Relaxed structures from a DFT study of these cases:
- an O vacancy near the interface of amorphous Al2O3 on amorphous InGaZn4O7
- an O vacancy with added H near the interface of amorphous Al2O3 on amorphous InGaZn4O7

They can include metastable forms and reference structures, such as a clean host or a free molecule. Learned potentials proposed many of the starting structures, and made any amorphous part.

A periodic cell (Al52Ga11HIn11O154Zn44, charge +3), relaxed in HSE06:
273
Lattice="11 0 0 0 11 0 0 0 25.5228" pbc="T T T"
Zn 3.555 4.34 0.041
Zn 0.614 1.363 0.197
O 5.494 3.8 0.154
O 8.639 7.773 0.2
Al 10.739 4.571 0.312
Zn 2.276 6.984 0.377
Zn 5.146 8.646 0.401
Ga 6.681 0.497 0.497
Zn 10.573 7.888 0.51
O 7.074 9.736 0.549
In 7.649 5.844 0.699
O 3.247 8.842 0.772
Zn 8.637 2.333 1.371
O 3.027 5.596 1.4
O 6.059 7.219 1.43
O 3.946 1.911 1.641
O 10.456 1.591 1.793
O 7.79 4.001 2.049
O 6.888 1.388 2.082
O 10.908 4.475 2.092
O 0.91 7.606 2.106
In 7.778 8.47 2.12
In 5.741 3.219 2.244
Zn 4.488 6.537 2.353
Zn 1.39 5.691 2.554
O 8.686 6.6 2.56
Zn 2.403 8.923 2.605
Zn 10.691 10.922 2.72
O 9.566 9.368 2.948
Ga 3.067 1.006 2.99
O 1.684 10.721 2.978
Zn 0.343 2.812 3.162
O 4.914 4.907 3.291
Zn 10.538 7.725 3.549
In 8.95 4.839 3.639
O 3.821 7.929 3.601
O 6.984 9.628 3.622
O 4.404 0.048 3.785
Zn 6.323 0.673 3.823
O 2.196 2.469 3.788
O 5.532 2.564 4.34
O 1.983 5.499 4.43
Zn 5.29 9.001 4.397
In 3.472 3.895 4.581
Ga 8.665 10.058 4.58
O 10.288 0.221 4.737
O 10.233 3.455 4.687
Zn 5.774 5.79 4.817
O 0.977 8.467 4.857
O 9.969 6.381 5.013
Zn 1.089 10.431 4.995
Zn 2.643 7.339 5.071
O 7.676 0.467 5.342
O 7.588 5.058 5.271
O 6.39 7.439 5.532
Zn 4.231 0.562 5.657
In 0.406 4.901 5.715
Ga 8.174 6.931 5.85
O 8.965 8.718 5.809
Zn 9.409 1.537 5.947
In 6.437 3.295 6.142
O 4.637 4.699 6.051
O 2.378 0.275 6.165
O 5.004 9.8 6.15
In 10.813 8.074 6.579
O 1.765 3.609 6.687
O 3.247 7.753 6.85
Zn 6.564 10.867 6.836
Zn 1.436 1.697 6.949
O 5.333 1.532 6.983
O 8.185 2.505 7.135
Zn 5.297 8.175 7.168
O 0.585 6.248 7.378
Zn 2.808 9.651 7.376
O 10.68 1.44 7.626
O 8.708 6.973 7.692
O 0.839 9.398 7.715
Zn 4.628 5.158 7.939
O 6.229 4.108 8.171
Zn 2.306 6.903 8.283
O 6.637 9.728 8.382
Zn 4.181 1.287 8.525
Zn 9.715 2.906 8.497
Ga 1.919 3.878 8.521
O 5.538 6.812 8.498
Zn 6.977 2.398 8.702
Zn 7.258 5.758 8.657
Zn 0.075 10.821 8.74
Zn 10.258 5.846 8.828
O 3.752 10.418 8.921
O 2.512 2.185 8.971
In 8.237 8.629 8.967
O 3.077 5.146 9.125
O 8.765 4.619 9.194
O 0.306 4.042 9.361
O 9.4 10.215 9.56
O 5.662 1.561 9.859
O 2.481 7.681 9.994
Zn 5.625 10.374 10.007
O 8.592 2.193 10.133
O 10.562 7.143 10.235
O 7.505 7.207 10.303
Zn 5.485 7.358 10.351
O 1.035 10.977 10.478
Ga 8.574 0.43 10.667
In 2.803 9.682 10.675
Ga 8.334 3.937 10.855
In 2.118 1.738 10.983
Ga 1.122 7.318 11.146
Zn 3.457 5.265 11.173
O 4.773 8.97 11.163
Ga 5.445 2.583 11.339
Zn 0.24 4.409 11.285
O 7.1 10.603 11.284
O 6.648 4.003 11.509
Zn 9.023 7.034 11.454
O 3.539 0.459 11.726
O 3.776 3.346 11.662
O 9.445 5.056 11.832
Zn 10.857 9.943 11.83
O 1.533 5.677 12.037
O 4.89 6.329 11.956
O 0.649 2.682 12.13
O 1.391 8.806 12.202
O 9.557 0.39 12.254
O 9.331 8.703 12.46
Zn 6.399 5.565 12.853
Zn 4.632 8.242 12.919
Zn 7.776 9.851 12.852
O 5.76 1.683 13.027
Ga 10.164 1.919 13.014
Al 4.239 0.592 13.323
O 8.678 2.978 13.401
H 2.168 7.978 13.474
Zn 4.251 3.421 13.74
Zn 9.222 4.965 13.77
O 2.745 7.231 13.799
Al 1.47 5.699 13.9
O 7.864 6.534 13.884
O 4.447 10.049 14.042
Ga 7.051 2.517 14.109
Zn 9.581 7.879 14.116
Zn 1.658 2.584 14.174
O 3.355 1.747 14.256
O 6.107 4.171 14.341
O 0.071 4.389 14.321
O 0.163 1.353 14.415
O 2.75 4.471 14.361
O 0.182 6.917 14.392
O 5.258 7.709 14.729
O 7.222 9.593 14.674
Al 7.125 7.691 15.311
Al 3.584 7.111 15.362
Al 4.919 9.443 15.622
O 7.364 1.504 15.658
Al 7.697 10.758 15.943
Al 10.541 1.034 15.995
Al 10.829 3.916 15.998
O 8.951 7.994 15.991
O 9.498 10.617 15.966
Al 5.946 4.701 16.098
O 1.953 6.095 16.068
Al 0.305 6.76 16.141
Al 2.969 4.354 16.228
O 1.48 3.252 16.337
O 4.618 3.31 16.265
O 4.326 5.751 16.285
O 9.74 2.605 16.408
O 3.41 8.597 16.367
O 6.901 6.284 16.459
O 10.159 5.456 16.67
O 5.19 10.979 16.662
O 7.504 4.012 16.823
O 6.256 8.722 16.802
O 0.498 8.354 16.928
Al 9.899 9.16 16.918
Al 4.84 1.739 17.083
O 0.689 0.672 17.178
Al 7.942 2.34 17.282
Al 8.49 5.368 17.482
Al 1.634 2.007 17.643
Al 2.138 8.711 17.65
O 7.638 10.857 17.751
O 3.296 1.502 17.953
Al 3.646 6.087 17.985
Al 6.475 7.362 18.025
O 3.029 4.489 18.101
Al 6.04 10.158 18.122
O 6.223 2.243 18.152
O 2.55 7.269 18.589
O 9.598 9.423 18.637
O 9.034 1.808 18.699
O 5.192 6.334 18.692
O 7.884 6.535 18.703
O 2.273 10.038 18.752
O 1.028 2.896 19.022
O 9.208 4.432 18.981
Al 9 0.084 19.195
O 5.98 8.719 19.183
Al 3.375 0.309 19.279
Al 10.234 3.015 19.285
O 5.12 0.093 19.409
Al 5.834 2.974 19.701
Al 2.543 4.08 19.793
O 1.164 5.35 20.038
Al 10.035 8.384 20.002
O 6.596 4.527 20.107
O 0.766 8.425 20.133
O 4.039 2.986 20.169
Al 8.342 5.5 20.169
O 10.684 0.3 20.27
Al 1.995 7.033 20.336
Al 5.357 5.74 20.353
Al 1.153 10.158 20.391
O 9.595 6.8 20.49
O 7.821 10.877 20.511
O 3.649 5.487 20.655
Al 5.073 8.521 20.678
O 2.454 0.355 20.777
Al 6.17 0.274 20.961
O 10.471 3.079 21.048
O 3.341 8.271 20.992
O 6.056 2.015 21.159
O 5.931 7.076 21.313
Al 0.499 4.508 21.428
O 9.391 9.075 21.488
Al 10.796 1.429 21.715
O 5.365 9.886 21.7
Al 4.466 2.547 21.884
O 2.123 3.818 21.896
O 8.373 5.527 22.013
O 1.859 6.626 22.13
Al 9.077 7.293 22.171
Al 8.495 10.466 22.174
O 0.912 10.096 22.361
O 9.28 1.113 22.522
Al 3.292 5.314 22.515
Al 2.393 0.284 22.572
O 4.049 1.064 22.716
O 4.767 4.058 22.794
Al 3.013 8.027 22.775
O 6.894 0.274 22.943
O 1.154 1.626 22.887
O 10.761 4.886 22.98
O 7.7 7.847 23.094
O 4.241 6.783 23.189
Al 6.029 7.177 23.188
O 10.489 7.53 23.251
O 7.572 3.357 23.408
Al 8.937 4.598 23.37
Al 5.111 10.491 23.407
Al 7.933 1.634 23.53
Al 10.71 9.298 23.475
O 3.276 9.813 23.468
Al 1.681 3.252 23.704
Al 0.833 6.366 23.663
O 9.047 9.917 23.829
Al 6.064 4.177 24.043
O 2.283 5.04 24.034
O 5.79 8.833 24.108
O 1.96 7.86 24.221
O 6.576 5.825 24.28
O 3.083 2.713 24.638
Al 7.791 8.878 24.562
O 0.446 3.162 25.044
Al 2.172 9.573 25.021
O 5.088 0.388 25.065
O 9.109 4.722 25.14
O 8.054 1.445 25.247
O 0.358 9.531 25.152
O 2.22 0.334 25.449
O 0.389 6.15 25.422
Al 3.669 1.358 25.512

A periodic cell (Al52Ga11HIn11O154Zn44, charge +2, net moment 1 μB), relaxed in HSE06:
273
Lattice="11 0 0 0 11 0 0 0 25.5228" pbc="T T T"
Zn 3.514 4.347 0.038
Zn 0.566 1.362 0.164
O 5.458 3.81 0.151
O 8.594 7.76 0.178
Al 10.678 4.58 0.324
Zn 2.225 6.961 0.364
Zn 5.106 8.632 0.395
Ga 6.649 0.49 0.496
Zn 10.531 7.876 0.505
O 7.05 9.731 0.545
In 7.601 5.835 0.682
O 3.206 8.829 0.77
Zn 8.618 2.304 1.389
O 2.993 5.594 1.407
O 6.025 7.204 1.427
O 3.91 1.866 1.634
O 10.443 1.565 1.797
O 7.768 3.984 2.045
O 6.864 1.367 2.091
O 10.867 4.468 2.107
O 0.882 7.58 2.107
In 7.761 8.455 2.103
In 5.712 3.192 2.24
Zn 4.462 6.515 2.36
Zn 1.368 5.677 2.576
O 8.671 6.586 2.55
Zn 2.381 8.888 2.614
Zn 10.709 10.896 2.736
O 9.557 9.351 2.924
Ga 3.063 0.97 3.014
O 1.684 10.685 3.002
Zn 0.339 2.787 3.154
O 4.885 4.877 3.29
In 8.949 4.819 3.629
Zn 10.508 7.701 3.559
O 3.806 7.903 3.616
O 6.968 9.59 3.616
O 4.4 0.018 3.816
Zn 6.313 0.638 3.836
O 2.185 2.44 3.798
O 5.518 2.54 4.344
O 1.97 5.456 4.447
Zn 5.301 8.941 4.424
In 3.462 3.858 4.61
Ga 8.659 10.018 4.565
O 10.291 0.172 4.74
O 10.219 3.397 4.689
Zn 5.765 5.736 4.814
O 0.954 8.401 4.869
O 9.977 6.308 5.02
Zn 2.628 7.303 5.084
Zn 1.065 10.36 5.075
O 7.679 0.422 5.333
O 7.586 5.024 5.265
O 6.363 7.381 5.546
Zn 4.265 0.484 5.701
In 0.396 4.843 5.742
O 8.959 8.636 5.74
Zn 9.426 1.554 5.879
Ga 8.145 6.882 5.876
In 6.445 3.243 6.145
O 4.647 4.653 6.07
O 2.405 0.219 6.192
O 5.077 9.746 6.183
In 10.765 7.971 6.593
O 1.791 3.592 6.706
O 3.26 7.712 6.861
Zn 6.638 10.792 6.883
O 5.384 1.464 7.011
Zn 1.516 1.675 6.984
O 8.188 2.452 7.102
Zn 5.322 8.128 7.211
O 0.573 6.181 7.428
Zn 2.781 9.586 7.414
O 10.711 1.462 7.576
O 0.784 9.404 7.599
O 8.727 6.945 7.708
Zn 4.688 5.129 7.96
O 6.267 4.054 8.175
Zn 2.321 6.821 8.272
O 6.766 9.665 8.449
Zn 9.712 2.861 8.464
O 5.612 6.773 8.539
Zn 4.234 1.18 8.553
Ga 1.968 3.84 8.552
Zn 0.058 10.835 8.633
Zn 6.972 2.327 8.702
Zn 7.324 5.676 8.71
O 2.582 2.136 8.937
O 3.842 10.297 8.915
Zn 10.332 5.764 8.985
O 3.133 5.12 9.129
In 8.306 8.501 9.136
O 8.836 4.517 9.179
O 0.423 4.029 9.489
O 9.486 10.132 9.663
O 5.702 1.423 9.895
O 2.383 7.687 9.943
O 8.568 2.077 10.053
Zn 5.661 10.217 10.071
O 10.471 7.135 10.348
O 1.151 10.961 10.282
O 7.565 7.069 10.436
Zn 5.559 7.285 10.411
Ga 8.501 0.367 10.717
In 2.847 9.613 10.665
Ga 8.441 3.795 10.865
In 2.162 1.683 10.975
Zn 3.455 5.147 11.184
Ga 1.099 7.275 11.155
O 4.738 8.818 11.275
Zn 10.739 9.94 11.345
Ga 5.472 2.472 11.356
O 6.698 3.865 11.399
O 7.123 10.418 11.351
Zn 0.423 4.375 11.471
O 3.789 3.228 11.608
O 3.547 0.344 11.755
O 9.579 4.88 11.796
Zn 9.01 6.94 11.796
O 4.942 6.129 11.941
O 9.659 0.378 12.14
O 1.695 5.769 12.125
O 1.238 8.872 12.095
O 0.709 2.575 12.158
O 9.378 8.696 12.635
Zn 6.485 5.32 12.745
Ga 10.175 1.84 13.041
Zn 4.651 7.78 13
Zn 7.755 9.668 13.011
O 5.714 1.628 13.107
O 8.609 2.821 13.28
Al 4.176 0.588 13.357
O 8.042 6.163 13.637
Zn 10.983 8.768 13.706
Zn 4.237 3.372 13.768
Zn 9.373 4.75 13.769
Al 1.858 6.036 14.07
O 2.986 7.503 14.097
O 6.274 8.22 14.134
O 3.22 1.737 14.172
Ga 7.061 2.466 14.182
Zn 1.543 2.672 14.177
O 6.125 4.117 14.326
O 2.856 4.571 14.306
O 0.292 6.972 14.283
O 4.164 10.011 14.25
O 0.043 4.144 14.364
O 0.046 1.337 14.516
Al 2.635 9.104 14.663
O 7.108 10.535 14.651
Al 7.596 7.3 14.938
Al 5.674 9.628 15.21
O 8.955 8.082 15.787
O 7.635 1.873 15.889
Al 5.86 4.774 16.047
Al 0.001 6.821 16.008
Al 7.743 0.149 16.132
Al 0.205 4.202 16.112
O 1.443 5.697 16.096
Al 10.611 1.177 16.165
O 1.75 3.166 16.238
O 4.646 3.285 16.201
Al 3.069 4.392 16.152
O 4.325 5.767 16.204
O 9.494 10.794 16.22
O 6.928 6.362 16.289
O 2.438 9.47 16.395
O 5.368 0.192 16.547
O 9.916 5.519 16.503
H 2.012 10.381 16.52
O 5.94 8.798 16.759
Al 9.712 9.172 16.914
O 0.963 0.589 17.033
O 10.316 2.831 16.954
O 7.317 4.138 16.972
Al 4.845 1.796 17.109
O 0.222 8.237 17.069
Al 8.414 5.431 17.44
Al 1.741 2.028 17.57
Al 7.748 2.559 17.576
Al 3.679 6.182 17.786
Al 6.42 7.444 17.883
O 7.536 10.844 17.864
O 3.351 1.5 17.998
Al 1.704 8.738 17.967
Al 5.896 10.165 18.038
O 3.094 4.571 18.054
O 6.121 2.301 18.302
O 2.571 7.315 18.485
O 5.169 6.418 18.62
O 7.808 6.598 18.636
O 8.929 1.817 18.732
O 9.484 9.437 18.655
O 9.134 4.461 18.914
O 2.162 10.126 18.908
O 1.148 2.911 18.969
Al 10.281 3.05 18.97
Al 8.876 0.082 19.202
O 5.989 8.756 19.153
O 5.042 0.063 19.411
Al 3.313 0.369 19.362
Al 2.522 4.103 19.664
Al 5.718 3.046 19.819
O 0.761 8.425 19.948
O 1.157 5.348 19.992
Al 10.002 8.408 19.977
O 6.522 4.587 20.129
Al 8.285 5.53 20.115
O 3.947 3.019 20.212
O 10.637 0.29 20.276
Al 5.301 5.839 20.272
Al 2.07 6.974 20.289
O 9.524 6.836 20.449
Al 1.122 10.195 20.462
O 3.603 5.545 20.632
Al 5.055 8.581 20.629
O 7.769 10.883 20.566
O 10.466 3.09 20.842
Al 6.108 0.284 20.935
O 2.415 0.437 20.872
O 3.317 8.285 20.953
O 5.924 2.009 21.221
O 5.888 7.13 21.285
Al 0.478 4.462 21.355
O 9.434 9.098 21.511
Al 10.711 1.508 21.631
O 5.303 9.921 21.707
Al 4.311 2.555 21.939
O 2.094 3.821 21.934
O 8.351 5.534 21.983
O 1.816 6.647 22.094
Al 9.036 7.291 22.143
Al 8.472 10.484 22.191
O 0.919 10.022 22.362
O 9.228 1.159 22.507
Al 3.249 5.322 22.503
Al 2.314 0.306 22.65
Al 2.969 8.04 22.744
O 3.958 1.092 22.837
O 4.693 4.064 22.82
O 1.033 1.64 22.887
O 10.738 4.821 22.931
O 6.857 0.27 22.992
O 7.663 7.874 23.055
O 4.199 6.795 23.163
Al 5.985 7.195 23.154
O 10.44 7.488 23.237
Al 8.905 4.599 23.341
O 7.525 3.372 23.398
Al 10.663 9.261 23.447
Al 5.072 10.497 23.422
Al 7.883 1.649 23.534
O 3.251 9.792 23.472
Al 0.803 6.349 23.639
Al 1.586 3.285 23.705
O 9.022 9.921 23.834
Al 6.018 4.192 24.03
O 2.233 5.072 24.036
O 5.762 8.829 24.11
O 1.925 7.839 24.205
O 6.529 5.842 24.255
Al 7.748 8.881 24.546
O 2.974 2.734 24.681
Al 2.133 9.54 25.004
O 5.045 0.369 25.092
O 0.369 3.172 25.058
O 9.065 4.742 25.115
O 0.317 9.496 25.133
O 8.015 1.462 25.254
O 2.164 0.323 25.363
O 0.339 6.143 25.408
Al 3.615 1.353 25.485

A periodic cell (Al52Ga11HIn11O154Zn44, charge +1), relaxed in HSE06:
273
Lattice="11 0 0 0 11 0 0 0 25.5228" pbc="T T T"
Al 3.591 1.359 0.015
Zn 3.537 4.38 0.039
Zn 0.54 1.361 0.173
O 5.474 3.848 0.156
O 8.562 7.774 0.171
Al 10.658 4.6 0.336
Zn 2.226 6.958 0.341
Zn 5.081 8.638 0.366
Ga 6.625 0.502 0.49
Zn 10.51 7.907 0.472
O 7.001 9.738 0.551
In 7.566 5.839 0.66
O 3.189 8.837 0.765
Zn 8.606 2.295 1.406
O 2.982 5.612 1.419
O 6 7.21 1.413
O 3.933 1.864 1.678
O 10.426 1.564 1.818
O 7.763 3.978 2.048
O 6.853 1.362 2.096
O 10.851 4.484 2.12
O 0.863 7.596 2.104
In 7.741 8.457 2.093
In 5.71 3.194 2.245
Zn 4.455 6.519 2.366
O 8.636 6.585 2.544
Zn 1.357 5.697 2.574
Zn 2.373 8.886 2.602
Zn 10.71 10.892 2.744
O 9.543 9.353 2.914
Ga 3.059 0.962 3.039
O 1.681 10.677 3.029
Zn 0.333 2.789 3.154
O 4.871 4.872 3.294
In 8.945 4.819 3.618
Zn 10.495 7.704 3.553
O 3.796 7.907 3.619
O 6.96 9.588 3.615
O 4.396 0.009 3.841
Zn 6.305 0.637 3.842
O 2.175 2.435 3.808
O 5.525 2.537 4.352
O 1.962 5.452 4.445
Zn 5.295 8.937 4.421
In 3.451 3.853 4.623
Ga 8.652 10.012 4.558
O 10.288 0.156 4.744
O 10.212 3.388 4.691
Zn 5.766 5.713 4.813
O 0.938 8.385 4.877
O 9.971 6.297 5.006
Zn 2.616 7.3 5.08
Zn 1.06 10.34 5.086
O 7.678 0.415 5.334
O 7.588 5.01 5.267
O 6.361 7.365 5.529
Zn 4.268 0.453 5.731
In 0.391 4.827 5.738
O 8.953 8.625 5.726
Zn 9.428 1.541 5.881
Ga 8.143 6.872 5.86
O 4.65 4.64 6.076
O 2.407 0.184 6.205
In 6.45 3.223 6.152
O 5.103 9.726 6.192
In 10.751 7.951 6.598
O 1.805 3.573 6.686
O 3.259 7.696 6.855
Zn 6.655 10.776 6.893
O 5.391 1.442 7.026
Zn 1.53 1.654 6.985
O 8.191 2.432 7.11
Zn 5.311 8.096 7.192
O 0.569 6.159 7.419
Zn 2.765 9.558 7.448
O 10.719 1.442 7.559
O 0.773 9.382 7.602
O 8.739 6.939 7.691
Zn 4.69 5.097 7.972
O 6.27 4.028 8.179
Zn 2.329 6.776 8.257
Zn 9.73 2.849 8.458
Ga 1.978 3.8 8.542
O 5.635 6.749 8.515
O 6.797 9.673 8.469
Zn 4.244 1.148 8.573
Zn 0.086 10.834 8.634
Zn 6.967 2.303 8.715
Zn 7.335 5.66 8.691
O 2.577 2.091 8.916
O 3.845 10.267 8.929
Zn 10.329 5.739 8.984
O 3.131 5.084 9.121
In 8.325 8.486 9.136
O 8.826 4.503 9.169
O 0.406 3.981 9.439
O 9.508 10.122 9.653
O 5.71 1.388 9.919
O 2.403 7.655 9.914
O 8.592 2.063 10.037
Zn 5.689 10.192 10.099
O 10.477 7.118 10.329
O 1.169 10.95 10.282
O 7.597 7.058 10.436
Zn 5.589 7.248 10.391
Ga 8.524 0.362 10.694
In 2.868 9.567 10.687
Ga 8.435 3.775 10.858
In 2.203 1.641 10.996
Ga 1.121 7.22 11.124
Zn 3.466 5.073 11.228
O 4.776 8.779 11.258
Zn 10.745 9.9 11.317
Ga 5.454 2.423 11.397
O 6.703 3.802 11.422
Zn 0.42 4.296 11.431
O 7.165 10.413 11.362
O 3.757 3.147 11.55
O 3.557 0.27 11.816
O 9.595 4.847 11.764
Zn 9.043 6.951 11.816
O 4.991 6.064 11.887
O 1.248 8.835 12.012
O 1.682 5.683 12.058
O 9.649 0.341 12.162
O 0.715 2.518 12.161
O 9.485 8.705 12.659
Zn 6.514 5.288 12.756
Zn 4.696 7.702 12.962
Zn 7.954 9.799 13.022
Ga 10.198 1.8 13.06
O 5.687 1.62 13.162
O 8.643 2.803 13.281
Al 4.159 0.49 13.434
O 8.102 6.152 13.606
Zn 9.424 4.734 13.737
Zn 0.169 8.759 13.678
O 2.978 7.372 13.89
Zn 4.296 3.257 13.974
Al 1.801 5.931 14.034
O 6.323 8.139 14.139
O 3.206 1.646 14.238
Ga 7.096 2.457 14.189
Zn 1.564 2.662 14.218
O 0.267 6.936 14.19
O 6.184 4.111 14.341
O 0.115 4.213 14.343
O 2.856 4.485 14.273
O 4.212 9.907 14.339
O 0.03 1.375 14.581
O 7.126 10.55 14.608
H 1.386 9.578 14.663
Al 7.701 7.288 14.927
Al 2.874 8.78 14.891
Al 5.778 9.533 15.16
O 9.14 8.038 15.755
O 7.636 1.887 15.895
Al 10.931 6.924 15.925
Al 5.897 4.814 16.044
O 1.454 5.774 16.022
Al 0.22 4.275 16.112
Al 3.09 4.437 16.147
O 4.377 5.783 16.067
Al 7.649 0.156 16.16
Al 10.498 1.253 16.218
O 4.647 3.284 16.176
O 9.416 10.815 16.176
O 1.745 3.208 16.254
O 7.002 6.378 16.272
O 9.945 5.579 16.528
O 5.442 0.23 16.558
O 3.139 8.366 16.561
O 6.266 8.901 16.743
O 10.243 2.952 16.922
O 0.356 8.379 16.934
Al 9.803 9.248 16.892
O 7.322 4.155 17
Al 4.831 1.81 17.118
O 0.713 0.689 17.262
Al 8.43 5.45 17.454
Al 3.572 6.516 17.511
Al 1.684 2.051 17.574
Al 7.73 2.56 17.594
Al 1.898 8.677 17.807
O 3.304 1.486 17.941
O 3.109 4.787 17.944
Al 6.441 7.499 17.871
O 7.55 10.992 17.928
Al 5.95 10.23 18.058
O 6.086 2.354 18.31
O 5.064 6.57 18.49
O 7.766 6.613 18.633
O 2.409 7.239 18.635
O 9.478 9.462 18.631
O 8.951 1.888 18.751
O 2.175 10.055 18.822
O 1.154 3.056 18.914
Al 10.285 3.125 18.962
O 9.137 4.528 18.956
O 5.953 8.814 19.138
Al 8.906 0.144 19.22
Al 3.276 0.337 19.288
O 5.014 0.111 19.386
Al 2.527 4.271 19.508
Al 5.652 3.132 19.806
Al 9.959 8.478 20.008
O 3.878 3.121 20.124
O 6.45 4.685 20.08
O 1.128 5.345 20.077
Al 8.234 5.578 20.12
Al 5.217 5.947 20.137
O 0.69 8.438 20.13
O 10.605 0.276 20.275
Al 1.983 7.015 20.346
O 9.414 6.924 20.445
Al 1.101 10.172 20.414
O 3.576 5.592 20.643
Al 5.01 8.651 20.623
O 7.744 10.953 20.571
O 2.368 0.432 20.798
O 10.504 3.05 20.843
Al 6.069 0.375 20.913
O 3.281 8.352 20.992
O 5.818 2.087 21.201
O 5.834 7.179 21.24
Al 0.545 4.366 21.393
Al 10.702 1.475 21.645
O 9.396 9.155 21.559
O 5.28 9.997 21.69
Al 4.143 2.653 21.885
O 2.17 3.768 22.035
O 8.359 5.539 21.99
O 1.819 6.655 22.14
Al 9.006 7.309 22.15
Al 8.411 10.527 22.203
O 0.882 10.082 22.365
O 9.213 1.177 22.528
Al 3.258 5.358 22.518
Al 2.283 0.324 22.594
O 3.887 1.151 22.788
O 4.67 4.097 22.831
Al 2.952 8.077 22.763
O 1.014 1.648 22.914
O 10.766 4.795 22.941
O 6.818 0.336 22.993
O 7.629 7.884 23.048
Al 5.956 7.217 23.118
O 4.184 6.838 23.184
O 10.417 7.504 23.237
Al 8.923 4.599 23.334
O 7.524 3.395 23.4
Al 10.609 9.3 23.409
Al 5.035 10.564 23.401
Al 7.869 1.678 23.549
O 3.218 9.846 23.485
Al 0.786 6.365 23.643
Al 1.59 3.295 23.764
O 8.961 9.949 23.851
Al 6.007 4.211 24.008
O 2.239 5.104 24.081
O 5.739 8.874 24.084
O 6.5 5.868 24.238
O 1.898 7.879 24.218
Al 7.701 8.893 24.54
O 2.957 2.744 24.753
Al 2.097 9.573 25.012
O 5.022 0.416 25.078
O 0.351 3.181 25.094
O 9.054 4.761 25.11
O 0.275 9.537 25.11
O 7.998 1.476 25.266
O 0.316 6.163 25.413
O 2.147 0.327 25.482
